Relaxed structures from a DFT study of an extra Cl atom in amorphous Ta36Si14N50

They can include metastable forms, forms that only their symmetry keeps from distorting, and reference structures, such as a clean host or a free molecule. Many lattices were held, and may come from another functional. Learned potentials proposed many of the starting structures, and made any amorphous part.

A cell of the glass after its guest was taken out (56 N, 16 Si and 40 Ta atoms), relaxed in r2SCAN:
112
Lattice="10.9999 0.1486 -0.1137 0.1466 11.0751 -0.1838 -0.1111 -0.1854 11.3589" pbc="T T T"
N 8.366 6.02 -0.116
Si 10.162 2.523 0.051
N 5.031 2.153 0.15
N 7.577 0.615 0.307
N 0.858 2.597 0.344
Si 2.094 3.822 0.298
N 4.555 5.171 0.301
N 1.455 5.404 0.324
N 9.572 9.687 0.256
Ta 0.511 8.812 0.559
Ta 5.815 9.091 0.643
Ta 8.664 7.838 0.745
N 2.789 0.534 1.005
Si 6.266 1.341 1.057
Ta 8.228 4.243 1.091
Ta 3.505 6.894 1.072
N 4.083 8.736 1.521
Ta 9.535 0.339 1.563
N 9.368 2.461 1.582
Ta 5.022 3.925 1.705
N 2.931 3.47 1.845
N 6.638 5.303 1.85
N 1.705 7.725 1.772
N 5.59 11.103 1.772
N 9.731 4.932 2.008
Ta 0.303 6.076 2.049
N 7.324 8.888 2.022
N 6.758 2.67 2.084
N 9.959 7.71 2.305
Ta 1.612 1.996 2.414
Ta 3.669 10.431 2.444
Ta 6.936 7.018 2.919
Si 0.556 10.497 2.885
N 8.119 0.321 3.061
Ta 10.311 3.394 3.225
Si 4.5 5.952 3.348
Ta 6.566 10.303 3.345
N 1.882 0.258 3.46
Si 7.358 1.938 3.603
Ta 2.212 7.187 3.813
Ta 2.559 4.262 3.895
N 2.985 9.063 4.012
N 6.046 8.513 4.196
N 4.653 10.869 4.222
N 1.077 2.705 4.313
Ta 10.102 7.973 4.315
N 0.141 9.725 4.4
N 8.873 2.381 4.459
N 8.178 6.736 4.539
N 3.837 2.478 4.553
Si 0.258 5.538 4.569
Ta 9.36 0.076 4.655
Ta 2.814 0.734 5.304
Ta 5.576 1.384 5.278
Si 6.078 4.161 5.407
N 8.763 9.465 5.437
Ta 4.447 8.972 5.479
Ta 4.123 6.026 5.766
Ta 7.295 8.034 5.784
Ta 1.535 9.147 5.769
N 2.76 7.555 6.012
Ta 0.83 3.564 6.235
Ta 9.22 5.733 6.228
Si 8.768 2.445 6.267
N 2.592 4.756 6.316
N 6.024 10.337 6.314
N 9.779 0.972 6.478
Ta 3.91 3.243 6.492
N 7.349 4.612 6.532
N 5.472 7.384 6.588
N 3.162 10.35 6.623
N 2.144 2.016 6.73
N 9.825 3.775 6.667
Ta 1.345 6.363 7.02
Ta 7.593 0.055 7.139
Ta 9.897 8.474 7.18
N 8.074 7.154 7.469
N 0.519 9.659 7.453
Ta 6.563 2.752 7.74
N 10.499 6.655 7.69
Ta 6.298 5.898 7.821
Si 10.499 0.185 7.872
Ta 4.738 0.397 7.878
N 9.231 10.409 8.237
N 4.434 2.458 8.321
N 0.822 3.643 8.448
N 6.629 0.749 8.683
Ta 9.956 3.954 8.747
Ta 2.212 9.879 8.718
Ta 2.148 2.197 8.774
N 0.654 0.806 8.957
N 1.829 6.332 9.027
N 3.611 8.423 8.996
N 4.755 5.781 9.25
Si 5.065 9.355 9.177
Ta 8.991 6.447 9.276
N 3.023 0.514 9.656
Si 7.475 4.048 9.661
Si 3.385 6.862 9.719
Si 7.021 8.221 9.815
Ta 4.824 3.789 9.915
N 2.876 3.334 10.245
Si 0.607 5.855 10.212
Ta 8.495 10.495 10.177
N 1.289 9.301 10.328
N 9.061 3.428 10.536
N 5.009 10.24 10.684
N 10.508 7.19 10.8
N 10 0.7 10.893
Ta 1.049 0.251 11.071
Ta 6.198 6.034 11.097
Si 3.918 0.562 11.151

A cell of the glass after its guest was taken out (56 N, 16 Si and 40 Ta atoms), relaxed in r2SCAN:
112
Lattice="10.9999 0.1486 -0.1137 0.1466 11.0751 -0.1838 -0.1111 -0.1854 11.3589" pbc="T T T"
N 8.374 6.039 -0.075
N 5.026 2.135 0.147
Si 10.153 2.535 0.062
N 9.566 9.686 0.235
N 7.563 0.637 0.297
N 0.851 2.615 0.334
Si 2.106 3.823 0.308
N 4.552 5.158 0.295
N 1.483 5.415 0.342
Ta 0.51 8.825 0.534
Ta 5.819 9.103 0.661
Ta 8.66 7.861 0.781
N 2.777 0.526 0.977
Si 6.243 1.316 1.085
Ta 8.216 4.257 1.106
Ta 3.487 6.889 1.069
Ta 9.51 0.337 1.544
N 4.065 8.739 1.51
N 9.36 2.486 1.584
Ta 5.013 3.936 1.711
N 1.691 7.742 1.779
N 5.614 11.075 1.817
N 2.93 3.454 1.858
N 6.633 5.319 1.878
N 9.726 4.957 2.02
N 7.291 8.876 2.046
N 6.721 2.692 2.076
Ta 0.292 6.101 2.063
N 9.94 7.734 2.335
Ta 1.606 1.981 2.399
Ta 3.701 10.437 2.426
Si 0.559 10.476 2.87
N 8.078 0.442 2.963
Ta 6.936 7.014 2.991
Ta 10.31 3.41 3.216
Si 4.476 5.951 3.339
N 1.892 0.25 3.443
Ta 6.649 10.279 3.514
Si 7.34 1.976 3.587
Ta 2.215 7.204 3.801
Ta 2.543 4.252 3.902
N 2.983 9.08 4.032
N 5.991 8.447 4.198
N 4.672 10.854 4.23
N 1.076 2.684 4.293
N 8.863 2.423 4.442
Ta 10.012 8.014 4.357
N 0.14 9.716 4.407
Ta 9.328 0.087 4.531
N 3.824 2.469 4.589
Si 0.253 5.569 4.584
N 8.163 6.744 4.604
N 8.427 9.583 4.72
Ta 2.827 0.683 5.313
Ta 5.588 1.378 5.309
Si 6.083 4.145 5.42
Ta 4.457 8.943 5.466
Ta 4.116 6.024 5.762
Ta 1.511 9.138 5.802
Ta 7.373 8.174 5.886
N 2.76 7.552 6.033
Si 8.775 2.417 6.244
Ta 0.837 3.554 6.195
Ta 9.216 5.713 6.234
N 2.598 4.736 6.271
N 6.062 10.331 6.257
N 9.727 0.892 6.443
Ta 3.905 3.208 6.514
N 7.359 4.572 6.546
N 5.515 7.347 6.574
N 3.193 10.341 6.648
N 9.848 3.742 6.677
N 2.142 1.986 6.756
Ta 1.347 6.327 7.053
Ta 7.659 -0.009 7.174
Ta 9.862 8.467 7.344
N 8.067 7.052 7.489
N 0.593 9.702 7.515
Ta 6.593 2.721 7.733
N 10.486 6.583 7.701
Ta 6.301 5.873 7.801
Si 10.523 0.22 7.863
Ta 4.761 0.381 7.852
N 4.492 2.432 8.329
N 9.306 10.397 8.262
N 0.908 3.824 8.375
N 6.689 0.676 8.696
Ta 2.326 9.807 8.72
Ta 2.04 2.243 8.791
Ta 10.043 3.923 8.756
N 0.428 1.079 8.987
N 3.672 8.375 9.012
N 1.847 6.354 9.052
Si 5.114 9.352 9.18
N 4.778 5.747 9.251
Ta 8.997 6.422 9.32
N 2.967 0.499 9.609
Si 7.522 4.013 9.652
Si 3.422 6.823 9.738
Si 7.051 8.223 9.837
Ta 4.852 3.751 9.932
Si 0.627 5.856 10.228
Ta 8.466 10.524 10.158
N 2.886 3.303 10.256
N 1.313 9.319 10.323
N 9.077 3.444 10.542
N 4.997 10.246 10.681
N 10.523 7.194 10.804
N 9.983 0.708 10.918
Ta 1.03 0.286 11.031
Si 3.894 0.568 11.113
Ta 6.21 6.021 11.102

A cell of the glass after its guest was taken out (56 N, 16 Si and 40 Ta atoms), relaxed in r2SCAN:
112
Lattice="10.9999 0.1486 -0.1137 0.1466 11.0751 -0.1838 -0.1111 -0.1854 11.3589" pbc="T T T"
N 8.382 6.015 -0.073
Si 10.195 2.509 0.041
N 7.589 0.605 0.196
N 5.039 2.146 0.199
N 0.892 2.58 0.341
Si 2.102 3.826 0.347
N 4.58 5.162 0.379
N 1.441 5.39 0.36
N 9.659 9.653 0.376
Ta 0.566 8.775 0.597
Ta 5.847 9.098 0.677
Ta 8.671 7.839 0.776
Si 6.294 1.283 1.05
N 2.812 0.517 1.055
Ta 8.239 4.223 1.101
Ta 3.532 6.877 1.132
N 4.108 8.723 1.545
Ta 9.607 0.367 1.592
N 9.402 2.464 1.564
Ta 5.052 3.902 1.773
N 1.722 7.663 1.829
N 5.665 11.065 1.821
N 2.944 3.453 1.883
N 6.673 5.278 1.896
N 9.757 4.92 1.991
N 6.786 2.642 2.061
Ta 0.309 6.052 2.095
N 7.316 8.832 2.066
Ta 1.625 1.94 2.407
N 9.937 7.666 2.367
Ta 3.715 10.408 2.479
N 8.132 0.357 2.95
Si 0.628 10.375 2.854
Ta 6.911 6.991 2.992
Ta 10.406 3.396 3.173
Si 4.501 5.898 3.446
N 1.897 0.212 3.495
Ta 6.649 10.226 3.468
Si 7.405 1.915 3.552
Ta 2.486 4.244 3.88
Ta 2.225 7.158 3.853
N 2.975 9.015 3.998
N 5.933 8.441 4.177
N 4.672 10.895 4.238
N 8.969 2.337 4.32
Ta 9.556 11.066 4.336
N 1.154 2.591 4.368
Ta 9.98 7.939 4.356
N 0.16 9.609 4.374
N 3.917 2.484 4.614
Si 0.216 5.514 4.633
N 8.107 6.732 4.633
N 8.41 9.578 4.769
Ta 2.767 0.943 5.234
Ta 5.637 1.405 5.338
Si 6.014 4.203 5.39
Ta 4.407 8.976 5.471
Ta 1.5 9.135 5.819
Ta 4.043 6.05 5.862
Ta 7.285 8.172 5.886
Si 9.07 2.306 6.034
N 2.707 7.576 6.067
N 10.152 0.968 6.283
Ta 0.799 3.517 6.277
Ta 9.127 5.718 6.27
N 5.921 10.3 6.298
N 2.524 4.763 6.39
N 7.544 1.679 6.516
Ta 3.898 3.294 6.562
N 7.252 4.613 6.557
N 5.449 7.391 6.6
N 3.042 10.401 6.553
N 9.738 3.723 6.701
N 2.149 2.022 6.798
Ta 1.266 6.364 7.047
Ta 9.727 8.479 7.347
Ta 7.418 11.035 7.29
N 7.993 7.053 7.503
N 0.441 9.605 7.508
N 10.427 6.649 7.727
Si 10.516 0.216 7.808
Ta 4.478 0.401 7.839
Ta 6.365 2.857 7.761
Ta 6.227 5.905 7.861
N 9.174 10.619 8.27
N 4.383 2.43 8.402
N 0.793 3.651 8.455
Ta 2.169 9.874 8.724
Ta 2.141 2.218 8.834
Ta 9.935 3.962 8.79
N 0.677 0.779 8.949
N 3.625 8.459 9.034
N 1.809 6.364 9.061
Si 5.064 9.427 9.2
N 4.736 5.821 9.329
Ta 8.967 6.44 9.335
N 2.997 0.515 9.717
Si 7.427 3.994 9.682
Si 3.364 6.904 9.769
Si 7.043 8.25 9.847
Ta 4.808 3.812 9.985
N 2.868 3.372 10.289
Si 0.61 5.858 10.25
Ta 8.609 10.383 10.261
N 1.301 9.301 10.367
N 9.074 3.402 10.534
N 5.031 10.269 10.72
N 10.517 7.182 10.847
N 10.067 0.673 10.931
Ta 1.087 0.243 11.075
Ta 6.211 6.025 11.135
Si 3.925 0.569 11.191
